Relaxed surfaces of Ta5Ga2C3 (R-3m)

Miller indices refer to the conventional cell with roughly a = 3.1 Å, c = 48.5 Å. A slab's termination, or an adsorbate's site, needn't be the most stable one. Unless it was free, the lattice is the bulk crystal's, which may come from another functional.

A (1 0 -1 10) slab (15 C, 10 Ga and 25 Ta atoms), relaxed in r2SCAN:
50
Lattice="3.0986 0 0 0 18.5667 0 0 0 26.1829" pbc="T T F"
C 0 8.945 7.476
Ta 1.549 13.4 8.006
C 1.549 1.553 8.272
Ga 1.549 5.365 8.32
Ta 0 0.087 8.416
Ta 0 10.766 8.388
Ta 1.549 8.204 8.53
Ga 1.549 16.304 8.473
Ta 0 2.995 8.642
C 0 12.871 9.292
C 1.549 10.07 9.731
Ta 0 14.82 10.313
Ga 0 6.678 10.532
Ta 1.549 1.31 10.602
Ta 1.549 12.142 10.715
C 0 2.846 10.767
Ga 0 17.517 10.882
Ta 1.549 4.344 10.976
Ta 0 9.441 11.129
C 1.549 14.121 11.683
C 0 11.384 12.122
Ta 1.549 16.054 12.681
Ta 0 2.572 12.925
Ga 1.549 7.976 12.977
C 1.549 4.112 13.091
Ta 0 13.396 13.091
Ga 1.549 0.248 13.206
Ta 0 5.652 13.258
Ta 1.549 10.738 13.502
C 0 15.407 14.061
C 1.549 12.67 14.5
Ta 0 17.351 15.054
Ta 1.549 3.88 15.207
Ga 0 9.275 15.3
C 0 5.379 15.416
Ta 1.549 14.649 15.468
Ta 1.549 6.915 15.581
Ga 0 1.546 15.651
Ta 0 11.972 15.87
C 1.549 16.721 16.452
C 0 13.921 16.891
Ta 0 5.23 17.541
Ta 1.549 0.021 17.653
Ga 1.549 10.487 17.709
Ta 0 8.138 17.767
Ta 0 16.026 17.795
Ga 1.549 2.86 17.863
C 1.549 6.671 17.911
Ta 1.549 13.391 18.176
C 0 17.846 18.707

A (0 1 -1 11) slab (15 C, 10 Ga and 25 Ta atoms), relaxed in r2SCAN with the first 20 atoms held:
50
Lattice="3.0986 0 0 1.5493 19.0138 0 0 0 25.4903" pbc="T T F"
C 1.549 13.94 11.152
Ta 1.549 11.956 12.042
Ta 3.099 6.861 12.097
Ga 3.099 17.315 12.147
C 1.549 5.319 12.21
Ta 3.099 3.739 12.3
C 1.549 2.159 12.389
Ta 3.099 0.617 12.503
Ga 1.549 9.177 12.453
Ta 3.099 14.536 12.557
C 3.099 12.552 13.448
Ta 3.099 10.567 14.339
Ta 1.549 5.472 14.393
Ga 1.549 15.926 14.443
C 3.099 3.931 14.506
Ta 1.549 2.35 14.596
C 3.099 0.77 14.686
Ga 3.099 7.789 14.749
Ta 3.099 18.243 14.799
Ta 1.549 13.147 14.853
Ga 1.549 1.054 7.506
C 1.549 8.133 7.502
Ta 1.549 14.898 7.493
C 1.549 4.947 7.684
Ta 3.099 9.566 7.676
Ta 3.099 6.574 7.83
Ga 1.549 11.946 7.793
Ta 3.099 3.526 7.968
Ta 3.099 17.31 7.961
C 3.099 15.324 8.851
Ta 3.099 13.348 9.734
Ta 1.549 8.267 9.816
Ga 1.549 18.753 9.78
C 3.099 6.725 9.921
C 3.099 3.576 10.08
Ta 1.549 5.141 10.052
Ta 1.549 2.032 10.225
Ga 3.099 10.613 10.161
Ta 1.549 15.942 10.251
C 1.549 11.108 15.762
Ta 3.099 3.976 16.634
Ga 3.099 14.647 16.727
Ta 3.099 0.935 16.785
C 1.549 2.559 16.93
Ta 1.549 9.125 16.853
Ta 1.549 16.977 16.947
Ga 1.549 6.363 17.09
Ta 3.099 11.657 17.085
C 3.099 18.404 17.12
C 3.099 9.86 17.936

A (0 1 -1 14) slab (15 C, 10 Ga and 25 Ta atoms), relaxed in r2SCAN with the first 18 atoms held:
50
Lattice="3.0986 0 0 0 20.5312 0 0 0 25.0168" pbc="T T F"
Ga 1.549 5.324 11.091
Ta 1.549 2.517 11.187
Ta 0 7.586 11.703
C 1.549 9.13 11.763
C 1.549 0.445 11.85
Ta 0 10.711 11.85
C 1.549 12.292 11.938
Ta 0 13.836 11.998
Ta 1.549 18.905 12.514
Ga 1.549 16.098 12.61
Ga 0 3.687 13.217
Ta 0 0.88 13.314
Ta 1.549 5.95 13.829
C 0 7.494 13.889
Ta 1.549 9.074 13.977
C 0 19.34 13.977
C 0 10.655 14.065
Ta 1.549 12.199 14.124
C 1.549 12.413 7.434
Ta 0 10.991 7.571
C 1.549 15.585 7.56
C 1.549 3.621 7.691
Ta 0 14.023 7.737
Ta 0 16.987 7.898
Ta 1.549 1.741 8.342
Ga 1.549 19.266 8.362
Ta 0 4.23 8.849
Ga 0 7.002 8.861
Ta 1.549 9.234 9.579
C 0 10.789 9.629
C 0 2.143 9.715
Ta 1.549 12.35 9.779
C 0 13.943 9.832
Ta 1.549 15.491 9.884
Ta 0 0.005 10.383
Ga 0 17.769 10.497
Ta 0 17.23 14.636
Ga 0 14.41 14.797
Ta 1.549 19.73 15.41
Ga 1.549 1.999 15.619
Ta 0 4.411 15.797
Ta 0 7.401 15.996
C 1.549 5.815 16.137
C 1.549 17.665 16.099
Ta 0 10.454 16.19
C 1.549 9.006 16.315
Ta 1.549 15.603 16.772
Ga 1.549 12.826 16.94
Ta 0 17.982 17.491
Ga 0 0.174 17.601

A (0 1 -1 23) slab (21 C, 14 Ga and 35 Ta atoms), relaxed in r2SCAN with the first 31 atoms held:
70
Lattice="3.0986 0 0 1.5493 26.229 0 0 0 28.7367" pbc="T T F"
Ga 3.099 14.431 12.065
C 1.549 8.798 12.152
Ta 1.549 2.186 12.444
Ta 3.099 21.519 12.375
C 3.099 19.348 12.514
Ta 3.099 10.281 12.585
Ta 3.099 17.178 12.654
C 3.099 3.67 12.877
Ga 3.099 24.265 12.964
Ta 1.549 5.181 13.347
Ga 1.549 12.326 13.729
C 3.099 6.693 13.816
Ta 1.549 19.414 14.04
Ta 3.099 0.082 14.108
Ta 1.549 8.176 14.25
C 1.549 17.243 14.179
Ta 1.549 15.073 14.318
C 1.549 1.565 14.542
Ga 1.549 22.16 14.628
Ta 3.099 3.077 15.011
Ga 3.099 10.222 15.394
C 1.549 4.588 15.481
Ta 3.099 17.309 15.704
C 3.099 15.139 15.844
Ta 3.099 24.206 15.773
Ta 3.099 6.071 15.914
Ta 3.099 12.968 15.983
C 1.549 25.689 16.206
Ga 3.099 20.056 16.293
Ta 1.549 0.972 16.676
Ga 1.549 8.117 17.059
Ta 3.099 8.653 7.59
C 1.549 10.058 7.811
Ta 3.099 11.539 8.509
C 1.549 13.101 8.729
Ga 3.099 18.91 8.656
Ta 1.549 6.444 9.155
Ta 3.099 14.374 9.397
Ta 3.099 21.516 9.431
C 3.099 7.884 9.539
Ta 1.549 9.375 10.061
Ga 1.549 16.662 10.142
C 3.099 10.916 10.503
Ta 1.549 23.644 10.712
Ta 3.099 4.299 10.811
Ta 1.549 12.4 10.945
C 1.549 21.478 10.857
Ta 1.549 19.299 11.023
Ga 3.099 0.134 11.183
C 1.549 5.743 11.192
Ta 3.099 7.265 11.664
C 3.099 2.463 17.155
Ta 1.549 15.172 17.345
Ta 1.549 22.233 17.294
C 1.549 12.998 17.481
Ta 1.549 3.947 17.595
Ta 1.549 10.831 17.661
Ga 1.549 17.833 18.029
C 3.099 23.509 17.988
Ta 1.549 25.067 18.218
Ga 3.099 6.003 18.769
C 1.549 0.338 18.905
Ta 3.099 13.112 18.96
Ta 3.099 1.752 19.12
C 3.099 10.886 19.182
Ta 3.099 8.685 19.559
Ga 3.099 15.756 19.676
Ta 1.549 11.007 20.621
C 1.549 9.014 20.83
Ga 1.549 13.677 21.377

A (0 1 -1 14) slab (15 C, 10 Ga and 25 Ta atoms), relaxed in r2SCAN with the first 20 atoms held:
50
Lattice="3.0986 0 0 0 20.5312 0 0 0 25.6799" pbc="T T F"
Ga 1.549 5.324 11.091
Ta 1.549 2.517 11.187
Ta 0 7.586 11.703
C 1.549 9.13 11.763
C 1.549 0.445 11.85
Ta 0 10.711 11.85
C 1.549 12.292 11.938
Ta 0 13.836 11.998
Ta 1.549 18.905 12.514
Ga 1.549 16.098 12.61
Ga 0 3.687 13.217
Ta 0 0.88 13.314
Ta 1.549 5.95 13.829
C 0 7.494 13.889
Ta 1.549 9.074 13.977
C 0 19.34 13.977
C 0 10.655 14.065
Ta 1.549 12.199 14.124
Ta 0 17.268 14.64
Ga 0 14.461 14.737
C 1.549 12.445 7.436
Ta 0 11.018 7.567
C 1.549 15.633 7.578
Ta 0 14.059 7.741
Ta 0 17.041 7.91
Ta 1.549 1.821 8.332
Ga 1.549 19.37 8.301
Ga 0 6.912 8.869
Ta 0 4.158 9.07
Ta 1.549 9.239 9.571
C 0 10.794 9.626
C 0 2.085 9.724
Ta 1.549 12.36 9.778
C 0 13.957 9.831
Ta 1.549 15.506 9.893
Ta 0 0.018 10.374
Ga 0 17.789 10.493
Ta 1.549 19.768 15.386
Ga 1.549 2.038 15.604
Ta 0 4.419 15.802
Ta 0 7.405 15.997
C 1.549 5.822 16.141
C 1.549 17.648 16.114
Ta 0 10.459 16.189
C 1.549 9.01 16.313
Ga 1.549 12.786 16.9
Ta 1.549 15.575 16.998
Ga 0 0.348 17.491
Ta 0 18.079 17.49
C 0 16.188 18.155

A (0 2 -2 13) slab (27 C, 18 Ga and 45 Ta atoms), relaxed in r2SCAN with the first 34 atoms held:
90
Lattice="3.0986 0 0 1.5493 34.5553 0 0 0 27.8325" pbc="T T F"
Ta 1.549 29.731 11.732
C 3.099 16.551 11.772
Ga 3.099 27.39 11.846
Ta 1.549 15.02 12.175
Ga 3.099 2.65 12.504
Ta 1.549 0.309 12.617
C 3.099 13.489 12.578
C 1.549 6.156 12.807
Ta 1.549 22.118 12.811
Ta 3.099 24.749 12.802
Ta 1.549 12.002 12.996
C 1.549 33.377 13.035
Ga 3.099 9.661 13.109
Ta 3.099 31.846 13.438
Ga 1.549 19.477 13.767
C 1.549 30.315 13.841
Ta 3.099 17.136 13.881
Ta 1.549 4.389 14.075
Ta 3.099 7.019 14.065
C 3.099 22.982 14.07
C 1.549 15.648 14.299
Ta 3.099 28.828 14.259
Ga 1.549 26.487 14.373
Ta 3.099 14.117 14.702
Ga 1.549 1.747 15.031
C 1.549 12.586 15.105
Ta 1.549 33.962 15.144
C 3.099 5.253 15.333
Ta 3.099 21.215 15.338
Ta 1.549 23.846 15.329
Ta 3.099 11.099 15.523
Ga 1.549 8.758 15.636
C 3.099 32.474 15.562
Ta 1.549 30.943 15.965
Ga 3.099 4.357 7.546
Ta 1.549 2.044 7.776
C 3.099 0.601 7.874
Ta 1.549 23.785 7.957
Ta 3.099 33.698 8.491
Ga 1.549 21.159 8.634
C 1.549 32.079 8.672
C 3.099 24.836 8.904
Ta 3.099 18.847 9.003
C 1.549 17.415 9.113
Ta 1.549 6.019 9.159
Ta 3.099 30.746 9.234
Ga 1.549 28.298 9.281
Ta 3.099 15.965 9.745
C 1.549 14.347 9.927
Ta 3.099 1.175 10.123
Ga 1.549 3.496 10.062
C 3.099 7.106 10.143
Ta 1.549 25.635 10.153
Ta 3.099 22.991 10.309
Ta 3.099 13.017 10.503
C 3.099 34.256 10.517
Ga 1.549 10.568 10.56
Ta 1.549 32.743 10.96
Ga 3.099 20.401 11.226
C 3.099 31.212 11.298
Ta 1.549 7.89 11.403
Ta 1.549 18.031 11.358
C 1.549 23.916 11.54
Ta 3.099 5.274 11.582
Ta 1.549 16.113 16.385
C 3.099 29.413 16.371
Ga 3.099 18.482 16.465
Ta 1.549 6.166 16.578
C 1.549 22.079 16.586
Ta 3.099 3.523 16.702
Ta 1.549 27.93 16.783
C 3.099 14.766 16.938
Ga 3.099 25.551 16.94
Ta 1.549 13.162 17.131
Ga 3.099 0.842 17.584
Ta 3.099 32.951 17.636
C 3.099 11.711 17.768
Ta 1.549 10.281 17.879
Ta 1.549 20.377 17.869
Ta 3.099 22.967 17.854
C 1.549 4.305 17.965
C 1.549 31.619 18.207
Ga 3.099 7.981 18.252
Ta 3.099 29.994 18.394
Ta 3.099 5.35 18.918
C 1.549 28.545 19.026
Ta 3.099 27.112 19.146
C 3.099 21.066 19.197
Ga 1.549 24.802 19.557
Ta 1.549 22.14 20.146
